Relaxed structures from a DFT study of these cases:
- Ge in place of one Cu atom in the top plane of the Cu(110) surface
- Ge in place of one Cu atom 1.2 Å below the Cu(110) surface
- Ge in place of one Cu atom 2.5 Å below the Cu(110) surface
- Ge in place of one Cu atom 3.7 Å below the Cu(110) surface

They can include metastable forms, forms that only their symmetry keeps from distorting, and reference structures, such as a clean host or a free molecule. Many lattices were held, and may come from another functional. Learned potentials proposed many of the starting structures, and made any amorphous part.

A slab (53 Cu and 1 Ge atoms), relaxed in rev-vdW-DF2 with the first 18 atoms held:
54
Lattice="7.6515 0 0 -2.5505 7.2139 0 0 0 23.7" pbc="T T F"
Cu 0 0 5.5
Cu 3.401 1.202 5.5
Cu -0.85 2.405 5.5
Cu 2.551 3.607 5.5
Cu -1.7 4.809 5.5
Cu 1.7 6.012 5.5
Cu 5.526 0.601 6.775
Cu 1.275 1.803 6.775
Cu 4.676 3.006 6.775
Cu 0.425 4.208 6.775
Cu 3.826 5.41 6.775
Cu -0.425 6.613 6.775
Cu 0 0 8.05
Cu 3.401 1.202 8.05
Cu -0.85 2.405 8.05
Cu 2.551 3.607 8.05
Cu -1.7 4.809 8.05
Cu 1.7 6.012 8.05
Cu 5.527 0.603 9.326
Cu 1.274 1.803 9.325
Cu 4.677 3.006 9.325
Cu 0.424 4.208 9.325
Cu 3.827 5.411 9.325
Cu -0.426 6.611 9.326
Cu 0 0 10.604
Cu 3.4 1.202 10.603
Cu -0.849 2.404 10.612
Cu 2.551 3.607 10.606
Cu 5.95 4.81 10.612
Cu 1.701 6.011 10.603
Cu 5.526 0.603 11.88
Cu 1.275 1.807 11.885
Cu 4.678 3.006 11.883
Cu 0.424 4.208 11.883
Cu 3.826 5.407 11.885
Cu -0.425 6.61 11.88
Cu 3.404 1.203 13.148
Cu 1.697 6.01 13.148
Cu 0 0 13.153
Cu -0.851 2.405 13.155
Cu 2.551 3.607 13.154
Cu -1.7 4.808 13.155
Cu 5.528 0.591 14.477
Cu 1.273 1.799 14.483
Cu 4.683 3.011 14.474
Cu 0.418 4.202 14.474
Cu 3.828 5.414 14.483
Cu -0.427 6.622 14.477
Cu 3.413 1.21 15.625
Cu 2.551 3.607 15.626
Cu 1.688 6.003 15.625
Cu 6.798 2.397 15.662
Cu -1.697 4.817 15.662
Ge 0 0 15.812

A slab (53 Cu and 1 Ge atoms), relaxed in rev-vdW-DF2 with the first 18 atoms held:
54
Lattice="7.6515 0 0 -2.5505 7.2139 0 0 0 23.7" pbc="T T F"
Cu 0 0 5.5
Cu 3.401 1.202 5.5
Cu -0.85 2.405 5.5
Cu 2.551 3.607 5.5
Cu -1.7 4.809 5.5
Cu 1.7 6.012 5.5
Cu 5.526 0.601 6.775
Cu 1.275 1.803 6.775
Cu 4.676 3.006 6.775
Cu 0.425 4.208 6.775
Cu 3.826 5.41 6.775
Cu -0.425 6.613 6.775
Cu 0 0 8.05
Cu 3.401 1.202 8.05
Cu -0.85 2.405 8.05
Cu 2.551 3.607 8.05
Cu -1.7 4.809 8.05
Cu 1.7 6.012 8.05
Cu 5.527 0.601 9.322
Cu 1.274 1.802 9.321
Cu 4.675 3.005 9.324
Cu 0.425 4.208 9.339
Cu 3.827 5.41 9.324
Cu -0.424 6.613 9.321
Cu 3.402 1.201 10.599
Cu -0.847 2.407 10.604
Cu 2.548 3.608 10.6
Cu -1.697 4.805 10.6
Cu 1.699 6.008 10.604
Cu 5.1 7.213 10.599
Cu 5.527 0.601 11.879
Cu 1.279 1.796 11.868
Cu 4.678 3.004 11.872
Cu 0.426 4.207 11.914
Cu 3.824 5.408 11.871
Cu -0.427 6.616 11.867
Cu 0.02 0.007 13.144
Cu 3.382 1.19 13.144
Cu -0.83 2.404 13.142
Cu 2.535 3.597 13.137
Cu -1.684 4.815 13.137
Cu 1.683 6.008 13.141
Cu 5.527 0.598 14.414
Cu 4.67 2.991 14.402
Cu 3.835 5.417 14.402
Cu 1.285 1.796 14.522
Cu -0.432 6.612 14.521
Ge 0.427 4.203 14.804
Cu 3.465 1.218 15.631
Cu 5.039 7.19 15.631
Cu 6.705 2.346 15.661
Cu 2.676 3.633 15.663
Cu 5.83 4.774 15.662
Cu 1.8 6.061 15.66

A slab (53 Cu and 1 Ge atoms), relaxed in rev-vdW-DF2 with the first 18 atoms held:
54
Lattice="7.6515 0 0 -2.5505 7.2139 0 0 0 23.7" pbc="T T F"
Cu 0 0 5.5
Cu 3.401 1.202 5.5
Cu -0.85 2.405 5.5
Cu 2.551 3.607 5.5
Cu -1.7 4.809 5.5
Cu 1.7 6.012 5.5
Cu 5.526 0.601 6.775
Cu 1.275 1.803 6.775
Cu 4.676 3.006 6.775
Cu 0.425 4.208 6.775
Cu 3.826 5.41 6.775
Cu -0.425 6.613 6.775
Cu 0 0 8.05
Cu 3.401 1.202 8.05
Cu -0.85 2.405 8.05
Cu 2.551 3.607 8.05
Cu -1.7 4.809 8.05
Cu 1.7 6.012 8.05
Cu 5.526 0.602 9.325
Cu 1.276 1.803 9.324
Cu 4.675 3.006 9.327
Cu 0.425 4.209 9.329
Cu 3.826 5.411 9.327
Cu -0.426 6.614 9.323
Cu 0.001 0.005 10.608
Cu 3.398 1.198 10.608
Cu -0.846 2.409 10.613
Cu 2.545 3.61 10.608
Cu -1.696 4.807 10.608
Cu 1.696 6.01 10.612
Cu 5.525 0.604 11.884
Cu 1.276 1.811 11.888
Cu 4.671 3.002 11.872
Cu 0.425 4.21 11.907
Cu 3.829 5.416 11.872
Cu -0.427 6.607 11.887
Cu 0.049 0.022 13.16
Cu 3.349 1.183 13.16
Cu -0.822 2.425 13.159
Cu 2.511 3.612 13.157
Cu -1.663 4.807 13.156
Cu 1.671 5.995 13.157
Cu 5.525 0.602 14.394
Cu 4.663 2.988 14.37
Cu 3.837 5.43 14.37
Cu -0.408 6.546 14.549
Cu 1.255 1.875 14.551
Cu 3.451 1.22 15.62
Cu 5.05 7.199 15.619
Cu 6.667 2.335 15.662
Cu 2.71 3.655 15.655
Cu 5.793 4.765 15.653
Cu 1.829 6.08 15.658
Ge 0.425 4.205 15.996

A slab (53 Cu and 1 Ge atoms), relaxed in rev-vdW-DF2 with the first 18 atoms held:
54
Lattice="7.6515 0 0 -2.5505 7.2139 0 0 0 23.7" pbc="T T F"
Cu 0 0 5.5
Cu 3.401 1.202 5.5
Cu -0.85 2.405 5.5
Cu 2.551 3.607 5.5
Cu -1.7 4.809 5.5
Cu 1.7 6.012 5.5
Cu 5.526 0.601 6.775
Cu 1.275 1.803 6.775
Cu 4.676 3.006 6.775
Cu 0.425 4.208 6.775
Cu 3.826 5.41 6.775
Cu -0.425 6.613 6.775
Cu 0 0 8.05
Cu 3.401 1.202 8.05
Cu -0.85 2.405 8.05
Cu 2.551 3.607 8.05
Cu -1.7 4.809 8.05
Cu 1.7 6.012 8.05
Cu 5.526 0.604 9.327
Cu 1.278 1.804 9.326
Cu 4.676 3.003 9.324
Cu 0.425 4.211 9.324
Cu 3.823 5.41 9.326
Cu -0.425 6.61 9.327
Cu 0 0 10.579
Cu 3.4 1.2 10.602
Cu -0.852 2.416 10.599
Cu 2.551 3.607 10.605
Cu 5.953 4.797 10.599
Cu 1.701 6.013 10.603
Cu 5.51 0.608 11.877
Cu 1.287 1.821 11.883
Cu 4.669 3 11.886
Cu 0.432 4.213 11.886
Cu 3.814 5.393 11.883
Cu -0.409 6.606 11.877
Ge 0 0 13.138
Cu 3.409 1.204 13.165
Cu -0.854 2.424 13.164
Cu 2.551 3.607 13.163
Cu 5.956 4.789 13.164
Cu 1.692 6.01 13.165
Cu 5.517 0.611 14.508
Cu 1.281 1.817 14.509
Cu 4.674 3.004 14.489
Cu 0.427 4.209 14.489
Cu 3.82 5.397 14.509
Cu -0.416 6.603 14.508
Cu 3.397 1.199 15.646
Cu 2.55 3.607 15.649
Cu 1.704 6.014 15.646
Cu 0 0 15.674
Cu -0.85 2.415 15.666
Cu 5.951 4.798 15.666

A slab (53 Cu and 1 Ge atoms), relaxed in rev-vdW-DF2 with the first 18 atoms held:
54
Lattice="7.6515 0 0 -2.5505 7.2139 0 0 0 23.7" pbc="T T F"
Cu 0 0 5.5
Cu 3.401 1.202 5.5
Cu -0.85 2.405 5.5
Cu 2.551 3.607 5.5
Cu -1.7 4.809 5.5
Cu 1.7 6.012 5.5
Cu 5.526 0.601 6.775
Cu 1.275 1.803 6.775
Cu 4.676 3.006 6.775
Cu 0.425 4.208 6.775
Cu 3.826 5.41 6.775
Cu -0.425 6.613 6.775
Cu 0 0 8.05
Cu 3.401 1.202 8.05
Cu -0.85 2.405 8.05
Cu 2.551 3.607 8.05
Cu -1.7 4.809 8.05
Cu 1.7 6.012 8.05
Cu 5.525 0.6 9.328
Cu 1.275 1.803 9.308
Cu 4.677 3.006 9.328
Cu 0.422 4.217 9.32
Cu 3.826 5.41 9.324
Cu -0.422 6.604 9.32
Cu 3.417 1.198 10.594
Cu 6.785 2.409 10.594
Cu 2.563 3.623 10.596
Cu 5.95 4.805 10.61
Cu 1.702 6.015 10.61
Cu 5.089 7.198 10.596
Cu 5.518 0.597 11.892
Ge 1.276 1.803 11.903
Cu 4.685 3.009 11.892
Cu 0.42 4.225 11.897
Cu 3.826 5.41 11.897
Cu -0.42 6.595 11.897
Cu 3.412 1.194 13.176
Cu 6.79 2.412 13.176
Cu 2.559 3.618 13.175
Cu -1.698 4.81 13.17
Cu 1.699 6.011 13.17
Cu 5.093 7.202 13.175
Cu 5.528 0.603 14.48
Cu 1.275 1.803 14.548
Cu 4.675 3.004 14.48
Cu 0.426 4.217 14.514
Cu 3.826 5.41 14.48
Cu -0.425 6.603 14.514
Cu 6.786 2.404 15.65
Cu 5.932 4.799 15.65
Cu 1.72 6.021 15.65
Cu 3.416 1.202 15.65
Cu 2.567 3.615 15.653
Cu 5.084 7.205 15.653
